Relaxed structures from a DFT study of an adlayer of Me-amd on Ru(0001)

They can include metastable forms and reference structures, such as a clean host or a free molecule. Learned potentials proposed many of the starting structures, and made any amorphous part.

A slab (C16H36N8Ru100), relaxed in rev-vdW-DF2 with the first 50 atoms held:
160
Lattice="13.5531 0 0 -6.7765 11.7373 0 0 0 25" pbc="T T F"
Ru 0 1.565 6
Ru 2.711 1.565 6
Ru 5.421 1.565 6
Ru 8.132 1.565 6
Ru 10.842 1.565 6
Ru -1.355 3.912 6
Ru 1.355 3.912 6
Ru 4.066 3.912 6
Ru 6.777 3.912 6
Ru 9.487 3.912 6
Ru -2.711 6.26 6
Ru 0 6.26 6
Ru 2.711 6.26 6
Ru 5.421 6.26 6
Ru 8.132 6.26 6
Ru -4.066 8.607 6
Ru -1.355 8.607 6
Ru 1.355 8.607 6
Ru 4.066 8.607 6
Ru 6.776 8.607 6
Ru -5.421 10.955 6
Ru -2.711 10.955 6
Ru 0 10.955 6
Ru 2.711 10.955 6
Ru 5.421 10.955 6
Ru 1.355 0.782 8.138
Ru 4.066 0.782 8.138
Ru 6.777 0.782 8.138
Ru 9.487 0.782 8.138
Ru 12.198 0.782 8.138
Ru 0 3.13 8.138
Ru 2.711 3.13 8.138
Ru 5.421 3.13 8.138
Ru 8.132 3.13 8.138
Ru 10.843 3.13 8.138
Ru -1.355 5.477 8.138
Ru 1.355 5.477 8.138
Ru 4.066 5.477 8.138
Ru 6.777 5.477 8.138
Ru 9.487 5.477 8.138
Ru -2.711 7.825 8.138
Ru 0 7.825 8.138
Ru 2.711 7.825 8.138
Ru 5.421 7.825 8.138
Ru 8.132 7.825 8.138
Ru -4.066 10.172 8.138
Ru -1.355 10.172 8.138
Ru 1.355 10.172 8.138
Ru 4.066 10.172 8.138
Ru 6.777 10.172 8.138
Ru -0.002 1.564 10.275
Ru 2.704 1.561 10.261
Ru 5.412 1.567 10.268
Ru 8.145 1.584 10.284
Ru 10.829 1.565 10.297
Ru -1.361 3.916 10.292
Ru 1.352 3.91 10.265
Ru 4.062 3.917 10.262
Ru 6.778 3.912 10.27
Ru 9.49 3.897 10.282
Ru -2.697 6.263 10.284
Ru -0.003 6.264 10.272
Ru 2.711 6.264 10.284
Ru 5.422 6.259 10.274
Ru 8.118 6.271 10.272
Ru -4.063 8.609 10.272
Ru -1.358 8.61 10.257
Ru 1.354 8.612 10.277
Ru 4.066 8.603 10.267
Ru 6.776 8.611 10.258
Ru -0.002 10.941 10.271
Ru -5.414 10.957 10.28
Ru -2.719 10.953 10.272
Ru 2.708 10.955 10.271
Ru 5.427 10.96 10.267
Ru 4.083 0.775 12.305
Ru 6.731 0.778 12.291
Ru 12.207 0.771 12.312
Ru 0.036 3.124 12.313
Ru 2.691 3.156 12.309
Ru 1.391 5.481 12.326
Ru 4.038 5.497 12.332
Ru 9.494 5.53 12.29
Ru -2.706 7.836 12.32
Ru 2.711 7.795 12.331
Ru 5.44 7.801 12.327
Ru 8.109 7.825 12.318
Ru 0.012 7.85 12.331
Ru 6.765 10.149 12.308
Ru -1.35 10.168 12.321
Ru 9.469 0.728 12.376
Ru 1.365 0.773 12.415
Ru 5.403 3.117 12.374
Ru 10.875 3.14 12.423
Ru 8.102 3.183 12.383
Ru -1.336 5.48 12.404
Ru 6.79 5.463 12.383
Ru -4.069 10.169 12.405
Ru 1.352 10.199 12.384
Ru 4.094 10.165 12.384
N 7.465 4.394 14.236
N 1.915 11.301 14.228
H 7.068 0.943 14.345
H 9.399 5.298 14.352
N 1.428 0.58 14.499
N 5.505 3.172 14.455
N 11.174 3.254 14.507
N -1.342 5.339 14.494
N 3.947 10.209 14.471
N -4.195 10.294 14.49
H -0.228 7.117 14.592
H -2.879 8.674 14.63
H 10.684 1.235 14.665
H 4.029 1.714 14.692
H 0.696 2.536 14.666
H 5.944 9.695 14.787
C 7.585 0.179 14.973
C 6.439 3.904 15.018
C 8.507 5.101 14.989
C 2.822 10.618 15.012
C -1.862 4.304 15.162
C -4.843 11.261 15.15
C 0.825 1.642 15.3
C 10.699 2.128 15.305
C 4.469 2.546 15.267
C -0.728 6.41 15.276
C -3.588 9.223 15.274
C 4.978 9.61 15.311
H 0.048 11.185 15.297
H 8.166 6.083 15.359
H 3.649 3.256 15.487
H 4.794 8.53 15.467
H -4.337 8.491 15.635
H -0.173 1.357 15.681
H 9.664 2.291 15.669
H 7.949 0.756 15.845
H 8.89 4.494 15.828
H -1.471 6.991 15.854
H 0.048 6.03 15.965
H -3.011 9.607 16.135
H 1.462 1.938 16.154
H 11.346 1.911 16.172
H 4.868 2.134 16.211
H 5.066 10.118 16.287
C 6.394 4.252 16.485
C 2.499 10.34 16.459
H 6.629 5.315 16.628
H 1.426 10.149 16.582
C -1.862 4.325 16.678
C -5.021 11.151 16.651
H 3.043 9.46 16.819
H 5.403 4.066 16.91
H -5.076 10.103 16.966
H -5.94 11.649 16.979
H 7.133 3.674 17.066
H 10.853 3.755 17.093
H -0.93 3.891 17.08
H -1.934 5.35 17.058
H 2.76 11.194 17.108
H -4.179 11.617 17.193

A slab (C20H45N10Ru100), relaxed in rev-vdW-DF2 with the first 50 atoms held:
175
Lattice="13.5531 0 0 -6.7765 11.7373 0 0 0 25" pbc="T T F"
Ru 0 1.565 6
Ru 2.711 1.565 6
Ru 5.421 1.565 6
Ru 8.132 1.565 6
Ru 10.842 1.565 6
Ru -1.355 3.912 6
Ru 1.355 3.912 6
Ru 4.066 3.912 6
Ru 6.777 3.912 6
Ru 9.487 3.912 6
Ru -2.711 6.26 6
Ru 0 6.26 6
Ru 2.711 6.26 6
Ru 5.421 6.26 6
Ru 8.132 6.26 6
Ru -4.066 8.607 6
Ru -1.355 8.607 6
Ru 1.355 8.607 6
Ru 4.066 8.607 6
Ru 6.776 8.607 6
Ru -5.421 10.955 6
Ru -2.711 10.955 6
Ru 0 10.955 6
Ru 2.711 10.955 6
Ru 5.421 10.955 6
Ru 1.355 0.782 8.138
Ru 4.066 0.782 8.138
Ru 6.777 0.782 8.138
Ru 9.487 0.782 8.138
Ru 12.198 0.782 8.138
Ru 0 3.13 8.138
Ru 2.711 3.13 8.138
Ru 5.421 3.13 8.138
Ru 8.132 3.13 8.138
Ru 10.843 3.13 8.138
Ru -1.355 5.477 8.138
Ru 1.355 5.477 8.138
Ru 4.066 5.477 8.138
Ru 6.777 5.477 8.138
Ru 9.487 5.477 8.138
Ru -2.711 7.825 8.138
Ru 0 7.825 8.138
Ru 2.711 7.825 8.138
Ru 5.421 7.825 8.138
Ru 8.132 7.825 8.138
Ru -4.066 10.172 8.138
Ru -1.355 10.172 8.138
Ru 1.355 10.172 8.138
Ru 4.066 10.172 8.138
Ru 6.777 10.172 8.138
Ru 0 1.569 10.261
Ru 2.709 1.554 10.278
Ru 5.421 1.564 10.279
Ru 8.126 1.573 10.279
Ru 10.837 1.579 10.279
Ru -1.361 3.92 10.279
Ru 1.35 3.926 10.28
Ru 4.066 3.917 10.261
Ru 6.775 3.902 10.278
Ru 9.487 3.912 10.279
Ru -2.712 6.249 10.278
Ru 0 6.259 10.279
Ru 2.705 6.268 10.279
Ru 5.416 6.274 10.279
Ru 8.132 6.264 10.261
Ru -4.072 8.621 10.28
Ru -1.356 8.611 10.261
Ru 1.354 8.597 10.278
Ru 4.066 8.607 10.279
Ru 6.771 8.615 10.279
Ru 5.42 10.944 10.278
Ru -5.421 10.954 10.279
Ru -2.716 10.963 10.279
Ru -0.006 10.968 10.279
Ru 2.71 10.959 10.261
Ru 9.513 0.74 12.31
Ru 1.332 0.823 12.314
Ru 12.19 0.784 12.301
Ru 0.026 3.087 12.31
Ru 2.703 3.132 12.301
Ru 5.398 3.171 12.314
Ru 4.092 5.435 12.31
Ru 6.769 5.479 12.301
Ru 9.464 5.518 12.314
Ru -2.718 7.827 12.301
Ru 8.158 7.782 12.31
Ru -0.023 7.865 12.314
Ru -1.329 10.13 12.31
Ru 1.348 10.174 12.301
Ru 4.042 10.213 12.314
Ru 4.087 0.814 12.401
Ru 6.772 0.77 12.403
Ru 10.838 3.118 12.403
Ru 8.153 3.161 12.401
Ru -1.334 5.508 12.401
Ru 1.351 5.465 12.404
Ru 5.417 7.812 12.403
Ru 2.732 7.856 12.401
Ru -4.071 10.16 12.404
Ru 6.798 10.204 12.401
N 6.59 0.608 14.483
N 4.307 1.048 14.478
N 10.655 2.957 14.483
N 8.372 3.395 14.479
N 1.168 5.303 14.483
N -1.114 5.744 14.478
N 5.234 7.652 14.483
N 2.951 8.089 14.479
N -4.254 9.998 14.483
N 7.016 10.439 14.478
H 8.661 0.313 14.649
H 2.397 1.893 14.587
H -0.827 2.663 14.649
H 6.46 4.238 14.586
H 3.239 5.004 14.649
H -3.024 6.591 14.586
H 7.306 7.361 14.649
H 1.04 8.932 14.587
H -2.183 9.7 14.649
H 5.107 11.286 14.586
C 5.437 0.774 15.142
C 9.502 3.123 15.142
C 0.015 5.47 15.142
C 4.082 7.817 15.142
C -5.407 10.166 15.142
C 7.762 0.283 15.287
C 3.143 1.442 15.264
C 11.827 2.632 15.287
C 7.208 3.788 15.263
C 2.34 4.976 15.287
C -2.278 6.138 15.263
C 6.407 7.328 15.287
C 1.787 8.482 15.264
C -3.082 9.672 15.287
C 5.853 10.833 15.263
H 2.649 0.582 15.748
H 11.765 1.616 15.712
H 6.714 2.929 15.748
H 2.275 3.961 15.713
H -2.774 5.279 15.746
H 6.347 6.311 15.71
H 1.295 7.623 15.749
H -3.147 8.657 15.713
H 5.357 9.974 15.746
H 0.923 11.004 15.711
H 3.397 2.189 16.036
H 7.46 4.537 16.035
H -2.024 6.885 16.036
H 2.04 9.231 16.035
H 6.106 11.58 16.035
H 7.906 0.989 16.12
H -1.583 3.339 16.12
H 2.485 5.683 16.119
H 6.549 8.033 16.12
H -2.938 10.38 16.119
C 5.434 0.639 16.653
C 9.498 2.99 16.653
C 0.011 5.336 16.653
C 4.079 7.683 16.653
C -5.411 10.033 16.653
H 10.038 2.081 16.955
H 0.551 4.427 16.955
H 4.619 6.774 16.954
H -4.871 9.124 16.955
H -0.803 11.468 16.954
H 4.422 0.583 17.062
H 5.942 1.489 17.139
H 8.487 2.933 17.062
H 10.007 3.84 17.139
H -1.001 5.279 17.062
H 0.52 6.186 17.139
H 3.067 7.626 17.062
H 4.587 8.533 17.139
H 7.13 9.976 17.062
H -4.902 10.883 17.139

A slab (C20H45N10Ru100), relaxed in rev-vdW-DF2 with the first 50 atoms held:
175
Lattice="13.5531 0 0 -6.7765 11.7373 0 0 0 25" pbc="T T F"
Ru 0 1.565 6
Ru 2.711 1.565 6
Ru 5.421 1.565 6
Ru 8.132 1.565 6
Ru 10.842 1.565 6
Ru -1.355 3.912 6
Ru 1.355 3.912 6
Ru 4.066 3.912 6
Ru 6.777 3.912 6
Ru 9.487 3.912 6
Ru -2.711 6.26 6
Ru 0 6.26 6
Ru 2.711 6.26 6
Ru 5.421 6.26 6
Ru 8.132 6.26 6
Ru -4.066 8.607 6
Ru -1.355 8.607 6
Ru 1.355 8.607 6
Ru 4.066 8.607 6
Ru 6.776 8.607 6
Ru -5.421 10.955 6
Ru -2.711 10.955 6
Ru 0 10.955 6
Ru 2.711 10.955 6
Ru 5.421 10.955 6
Ru 1.355 0.782 8.138
Ru 4.066 0.782 8.138
Ru 6.777 0.782 8.138
Ru 9.487 0.782 8.138
Ru 12.198 0.782 8.138
Ru 0 3.13 8.138
Ru 2.711 3.13 8.138
Ru 5.421 3.13 8.138
Ru 8.132 3.13 8.138
Ru 10.843 3.13 8.138
Ru -1.355 5.477 8.138
Ru 1.355 5.477 8.138
Ru 4.066 5.477 8.138
Ru 6.777 5.477 8.138
Ru 9.487 5.477 8.138
Ru -2.711 7.825 8.138
Ru 0 7.825 8.138
Ru 2.711 7.825 8.138
Ru 5.421 7.825 8.138
Ru 8.132 7.825 8.138
Ru -4.066 10.172 8.138
Ru -1.355 10.172 8.138
Ru 1.355 10.172 8.138
Ru 4.066 10.172 8.138
Ru 6.777 10.172 8.138
Ru 0.006 1.572 10.262
Ru 2.701 1.554 10.293
Ru 5.425 1.565 10.29
Ru 8.131 1.575 10.282
Ru 10.835 1.576 10.279
Ru -1.361 3.909 10.271
Ru 1.354 3.917 10.271
Ru 4.066 3.909 10.267
Ru 6.773 3.921 10.296
Ru 9.488 3.909 10.28
Ru 8.134 6.248 10.268
Ru -2.713 6.261 10.258
Ru -0.001 6.261 10.265
Ru 2.709 6.27 10.267
Ru 5.421 6.271 10.273
Ru -4.055 8.616 10.263
Ru -1.354 8.615 10.259
Ru 1.359 8.607 10.274
Ru 4.075 8.596 10.27
Ru 6.764 8.628 10.271
Ru -5.419 10.956 10.269
Ru -2.704 10.97 10.276
Ru 0.01 10.957 10.293
Ru 2.699 10.967 10.268
Ru 5.431 10.952 10.269
Ru 9.504 0.762 12.314
Ru 12.164 0.807 12.292
Ru 2.672 3.142 12.308
Ru 0.025 3.152 12.321
Ru 5.416 3.15 12.32
Ru -1.357 5.481 12.305
Ru 1.333 5.456 12.309
Ru 9.512 5.526 12.31
Ru -2.71 7.798 12.299
Ru 8.182 7.832 12.283
Ru -1.337 10.152 12.31
Ru 4.098 10.199 12.29
Ru 1.326 0.751 12.38
Ru 4.099 0.818 12.403
Ru 6.776 0.78 12.402
Ru 10.838 3.148 12.412
Ru 8.154 3.163 12.399
Ru 4.048 5.475 12.388
Ru 6.74 5.535 12.361
Ru -0.013 7.812 12.405
Ru 5.457 7.804 12.378
Ru 2.69 7.868 12.358
Ru 1.381 10.126 12.363
Ru -4.035 10.172 12.375
Ru 6.789 10.224 12.377
N 6.15 6.715 14.235
N 2.181 8.965 14.249
H 8.15 7.466 14.321
H 3.833 10.32 14.305
N -6.19 11.273 14.264
H 12.41 0.774 14.386
N 6.607 0.614 14.486
N 4.347 1.144 14.475
N 10.656 3.282 14.499
N 8.331 3.392 14.478
N 4.114 5.628 14.475
N 0.189 7.805 14.499
N -4.168 10.158 14.457
H 8.679 0.383 14.638
H 2.516 2.152 14.61
H 6.235 3.368 14.601
H -0.819 3.073 14.675
H 2.373 4.501 14.706
H -1.623 6.798 14.745
H -2.172 9.609 14.706
C 13.072 0.166 15.042
C 5.107 6.286 15.03
C 7.254 7.331 14.976
C 3.308 9.577 14.957
C -5.255 10.617 15.034
C 5.458 0.793 15.139
C 9.493 3.451 15.14
C 1.254 8.345 15.054
C 7.105 3.583 15.244
C 7.784 0.289 15.276
C 3.243 1.659 15.278
C -1.684 3.327 15.308
C 3.004 5.174 15.305
H 4.058 8.836 15.279
C -3.128 9.53 15.254
C -0.757 7.097 15.355
H 6.985 8.318 15.38
H -3.329 8.45 15.389
H 5.636 11.172 15.545
H 6.999 4.624 15.588
H 2.367 6.019 15.62
H 0.973 10.988 15.649
H -1.493 4.335 15.718
H -0.077 0.87 15.791
H 2.692 0.862 15.806
H -0.306 6.176 15.769
H 7.625 6.681 15.793
H 2.991 10.186 15.824
H 3.586 2.397 16.024
H 7.915 0.967 16.14
H 7.049 2.917 16.123
H 11.837 2.611 16.151
H 3.346 4.628 16.202
H -1.115 7.722 16.193
H -2.999 10.002 16.242
C 5.127 6.578 16.514
C -5.51 10.415 16.513
C 5.416 0.599 16.642
C 9.522 3.736 16.628
C 1.453 8.3 16.554
H 5.524 7.581 16.719
H 6.983 10.199 16.701
H 2.513 8.293 16.828
H 10.289 4.489 16.859
H 4.125 6.512 16.949
H -4.92 9.582 16.91
H -0.751 11.47 16.934
H 4.394 0.43 16.998
H 8.565 4.107 17.001
H 0.983 7.412 16.991
H 0.995 9.182 17.037
H 5.771 5.862 17.052
H -5.264 11.316 17.1
H 5.816 1.474 17.183
H 9.781 2.829 17.201

A slab (C20H45N10Ru100), relaxed in rev-vdW-DF2 with the first 50 atoms held:
175
Lattice="13.5531 0 0 -6.7765 11.7373 0 0 0 25" pbc="T T F"
Ru 0 1.565 6
Ru 2.711 1.565 6
Ru 5.421 1.565 6
Ru 8.132 1.565 6
Ru 10.842 1.565 6
Ru -1.355 3.912 6
Ru 1.355 3.912 6
Ru 4.066 3.912 6
Ru 6.777 3.912 6
Ru 9.487 3.912 6
Ru -2.711 6.26 6
Ru 0 6.26 6
Ru 2.711 6.26 6
Ru 5.421 6.26 6
Ru 8.132 6.26 6
Ru -4.066 8.607 6
Ru -1.355 8.607 6
Ru 1.355 8.607 6
Ru 4.066 8.607 6
Ru 6.776 8.607 6
Ru -5.421 10.955 6
Ru -2.711 10.955 6
Ru 0 10.955 6
Ru 2.711 10.955 6
Ru 5.421 10.955 6
Ru 1.355 0.782 8.138
Ru 4.066 0.782 8.138
Ru 6.777 0.782 8.138
Ru 9.487 0.782 8.138
Ru 12.198 0.782 8.138
Ru 0 3.13 8.138
Ru 2.711 3.13 8.138
Ru 5.421 3.13 8.138
Ru 8.132 3.13 8.138
Ru 10.843 3.13 8.138
Ru -1.355 5.477 8.138
Ru 1.355 5.477 8.138
Ru 4.066 5.477 8.138
Ru 6.777 5.477 8.138
Ru 9.487 5.477 8.138
Ru -2.711 7.825 8.138
Ru 0 7.825 8.138
Ru 2.711 7.825 8.138
Ru 5.421 7.825 8.138
Ru 8.132 7.825 8.138
Ru -4.066 10.172 8.138
Ru -1.355 10.172 8.138
Ru 1.355 10.172 8.138
Ru 4.066 10.172 8.138
Ru 6.777 10.172 8.138
Ru 0 1.555 10.262
Ru 2.715 1.575 10.293
Ru 5.418 1.568 10.283
Ru 8.132 1.563 10.266
Ru 10.839 1.56 10.268
Ru -1.363 3.903 10.264
Ru 1.35 3.913 10.275
Ru 4.066 3.896 10.273
Ru 6.773 3.913 10.277
Ru 9.486 3.911 10.268
Ru -2.728 6.273 10.268
Ru 0.011 6.26 10.271
Ru 2.696 6.262 10.268
Ru 5.427 6.263 10.266
Ru 8.133 6.266 10.275
Ru -4.068 8.605 10.299
Ru -1.363 8.605 10.276
Ru 1.348 8.6 10.265
Ru 4.068 8.607 10.274
Ru 6.778 8.606 10.279
Ru 5.413 10.948 10.279
Ru -5.421 10.954 10.275
Ru -2.712 10.964 10.288
Ru 0 10.956 10.265
Ru 2.717 10.952 10.283
Ru 1.35 0.786 12.306
Ru 6.806 0.776 12.302
Ru 12.21 0.794 12.301
Ru 8.154 3.148 12.311
Ru 10.809 3.139 12.306
Ru -1.386 5.439 12.287
Ru 9.475 5.447 12.32
Ru 4.1 5.512 12.291
Ru 6.785 5.474 12.316
Ru 2.69 7.8 12.309
Ru 5.396 7.793 12.315
Ru 1.348 10.142 12.299
Ru -4.057 10.198 12.318
Ru 4.067 0.819 12.413
Ru 9.49 0.767 12.415
Ru -0.029 3.109 12.386
Ru 5.438 3.128 12.404
Ru 2.641 3.17 12.369
Ru 1.382 5.453 12.378
Ru -2.66 7.833 12.388
Ru -0.017 7.807 12.366
Ru 8.119 7.832 12.416
Ru -1.326 10.171 12.386
Ru 4.029 10.157 12.396
Ru 6.796 10.17 12.389
N -1.39 7.703 14.23
N 2.009 4.416 14.256
H -1.8 5.606 14.29
H 3.946 5.314 14.361
N 9.597 0.57 14.517
N 4.02 1.119 14.504
N 5.417 2.98 14.499
N 0.006 3.267 14.473
N 8.002 8.022 14.507
N -1.016 9.983 14.459
N 6.98 10.11 14.469
N 3.718 10.161 14.477
H 12.501 0.03 14.59
H 6.38 0.242 14.588
H 11.765 2.22 14.641
H 6.39 4.83 14.635
H 4.749 8.337 14.623
H -4.235 11.387 14.59
H 9.107 2.592 14.696
H 8.711 6.062 14.699
C -1.39 6.421 14.94
C 1.002 3.908 15.045
C 3.064 5.1 15.006
C -1.011 8.778 14.995
C 7.597 9.131 15.141
C 4.727 2.044 15.164
C 4.089 8.972 15.238
C -0.354 11.058 15.191
C 3.186 11.188 15.153
C 6.5 11.274 15.199
C 3.193 0.206 15.284
C 9.119 1.687 15.325
C -1.108 2.794 15.288
C 6.172 3.958 15.277
H -0.385 6.126 15.277
C 8.547 6.95 15.331
H 0.518 0.282 15.377
H 2.727 6.075 15.399
H 0.708 10.821 15.361
H 3.203 8.358 15.496
H 7.145 3.564 15.622
H 8.086 1.524 15.688
H -1.688 3.635 15.713
H 3.458 4.483 15.829
H -2.086 6.422 15.801
H -4.031 7.223 15.777
H -2.992 11.189 15.838
H 2.542 0.74 16.001
H -0.781 2.135 16.112
H 7.859 6.661 16.148
H 9.768 1.895 16.196
H 5.618 4.332 16.157
H 4.635 9.213 16.169
H 6.035 11.011 16.167
H -0.835 11.271 16.163
H 0.487 8.022 16.329
C -0.492 8.533 16.39
C 1.06 4.091 16.543
C 7.863 9.269 16.626
C 4.796 2.026 16.68
C 2.993 11.065 16.654
H 1.38 5.107 16.812
H -4.697 8.871 16.875
H -0.352 9.462 16.949
H 2.672 10.05 16.923
H 9.017 0.028 17.029
H 5.835 2.158 17.015
H 1.788 3.394 16.992
H 0.089 3.906 17.011
H -1.162 7.882 16.966
H -5.723 10.313 16.951
H 4.421 1.088 17.1
H 4.212 2.849 17.127
H 7.128 8.702 17.224
H 3.934 11.263 17.196

A slab (C20H45N10Ru100), relaxed in rev-vdW-DF2 with the first 50 atoms held:
175
Lattice="13.5531 0 0 -6.7765 11.7373 0 0 0 25" pbc="T T F"
Ru 0 1.565 6
Ru 2.711 1.565 6
Ru 5.421 1.565 6
Ru 8.132 1.565 6
Ru 10.842 1.565 6
Ru -1.355 3.912 6
Ru 1.355 3.912 6
Ru 4.066 3.912 6
Ru 6.777 3.912 6
Ru 9.487 3.912 6
Ru -2.711 6.26 6
Ru 0 6.26 6
Ru 2.711 6.26 6
Ru 5.421 6.26 6
Ru 8.132 6.26 6
Ru -4.066 8.607 6
Ru -1.355 8.607 6
Ru 1.355 8.607 6
Ru 4.066 8.607 6
Ru 6.776 8.607 6
Ru -5.421 10.955 6
Ru -2.711 10.955 6
Ru 0 10.955 6
Ru 2.711 10.955 6
Ru 5.421 10.955 6
Ru 1.355 0.782 8.138
Ru 4.066 0.782 8.138
Ru 6.777 0.782 8.138
Ru 9.487 0.782 8.138
Ru 12.198 0.782 8.138
Ru 0 3.13 8.138
Ru 2.711 3.13 8.138
Ru 5.421 3.13 8.138
Ru 8.132 3.13 8.138
Ru 10.843 3.13 8.138
Ru -1.355 5.477 8.138
Ru 1.355 5.477 8.138
Ru 4.066 5.477 8.138
Ru 6.777 5.477 8.138
Ru 9.487 5.477 8.138
Ru -2.711 7.825 8.138
Ru 0 7.825 8.138
Ru 2.711 7.825 8.138
Ru 5.421 7.825 8.138
Ru 8.132 7.825 8.138
Ru -4.066 10.172 8.138
Ru -1.355 10.172 8.138
Ru 1.355 10.172 8.138
Ru 4.066 10.172 8.138
Ru 6.777 10.172 8.138
Ru 0 1.556 10.262
Ru 2.714 1.575 10.293
Ru 5.42 1.567 10.283
Ru 8.132 1.563 10.265
Ru 10.84 1.559 10.268
Ru -1.362 3.903 10.264
Ru 1.35 3.912 10.275
Ru 4.067 3.896 10.275
Ru 6.771 3.916 10.277
Ru 9.487 3.911 10.267
Ru -2.728 6.273 10.267
Ru 0.012 6.26 10.271
Ru 2.697 6.261 10.269
Ru 5.428 6.263 10.267
Ru 8.133 6.266 10.274
Ru -4.069 8.604 10.297
Ru -1.363 8.605 10.276
Ru 1.348 8.599 10.265
Ru 4.068 8.608 10.274
Ru 6.777 8.606 10.279
Ru 5.413 10.948 10.279
Ru -5.421 10.954 10.274
Ru -2.712 10.964 10.287
Ru 0 10.956 10.266
Ru 2.716 10.952 10.283
Ru 1.35 0.783 12.307
Ru 6.805 0.776 12.303
Ru 12.21 0.793 12.301
Ru 8.155 3.15 12.307
Ru 10.811 3.139 12.306
Ru -1.386 5.439 12.287
Ru 9.476 5.448 12.318
Ru 4.104 5.511 12.295
Ru 6.784 5.479 12.316
Ru 2.691 7.799 12.309
Ru 5.396 7.792 12.315
Ru 1.348 10.142 12.3
Ru -4.058 10.197 12.317
Ru 4.065 0.817 12.414
Ru 9.489 0.769 12.414
Ru -0.028 3.108 12.388
Ru 5.439 3.123 12.405
Ru 2.642 3.169 12.368
Ru 1.383 5.452 12.378
Ru -2.66 7.833 12.386
Ru -0.017 7.807 12.367
Ru 8.119 7.832 12.417
Ru -1.327 10.171 12.385
Ru 4.027 10.158 12.397
Ru 6.795 10.169 12.387
N -1.395 7.705 14.228
N 2.015 4.408 14.254
H -1.806 5.609 14.289
H 3.966 5.274 14.355
N 9.587 0.577 14.515
N 4.011 1.107 14.505
N 5.462 2.927 14.501
N 0.009 3.267 14.476
N 8.006 8.031 14.508
N -1.028 9.987 14.459
N 6.965 10.109 14.467
N 3.7 10.163 14.477
H 12.47 0.017 14.58
H 6.346 0.252 14.594
H 7.08 4.241 14.627
H 4.717 8.332 14.626
H -4.001 11.161 14.63
H 11.771 2.215 14.65
H 9.095 2.6 14.692
H 8.755 6.087 14.696
C -1.397 6.424 14.939
C 1.002 3.916 15.044
C 3.076 5.089 15
C -1.02 8.782 14.994
C 7.584 9.134 15.141
C 4.679 2.063 15.162
C 4.066 8.975 15.242
C -0.372 11.065 15.191
C 3.169 11.193 15.152
C 6.476 11.273 15.189
C 3.206 0.188 15.298
C 9.107 1.695 15.321
C -1.108 2.802 15.291
C 6.288 3.844 15.282
H -0.392 6.13 15.277
C 8.557 6.963 15.333
H 0.488 0.289 15.355
H 2.752 6.076 15.375
H 0.692 10.838 15.353
H 3.176 8.369 15.508
H 8.074 1.532 15.683
H -1.695 3.645 15.701
H 5.719 4.715 15.663
H 2.364 0.703 15.798
H 3.455 4.479 15.835
H -2.094 6.426 15.798
H -4.037 7.253 15.803
H -0.782 2.158 16.128
H 6.781 3.349 16.138
H 7.857 6.65 16.132
H -2.983 11.397 16.072
H 9.756 1.904 16.192
H 4.618 9.216 16.168
H 6.018 11.015 16.161
H -0.85 11.267 16.167
H 0.465 8.004 16.33
C -0.503 8.535 16.389
C 1.046 4.138 16.538
C 7.833 9.269 16.63
C 4.578 2.143 16.673
C 2.974 11.07 16.652
H 1.346 5.168 16.779
H -4.728 8.876 16.891
H -0.344 9.463 16.944
H 2.642 10.059 16.919
H 9.006 0.042 17.027
H 3.58 1.848 17.02
H 4.784 3.153 17.043
H 1.785 3.471 17.013
H 0.075 3.95 17.004
H -1.186 7.9 16.971
H -5.762 10.312 16.957
H 5.301 1.462 17.157
H 7.093 8.697 17.216
H 3.918 11.257 17.195
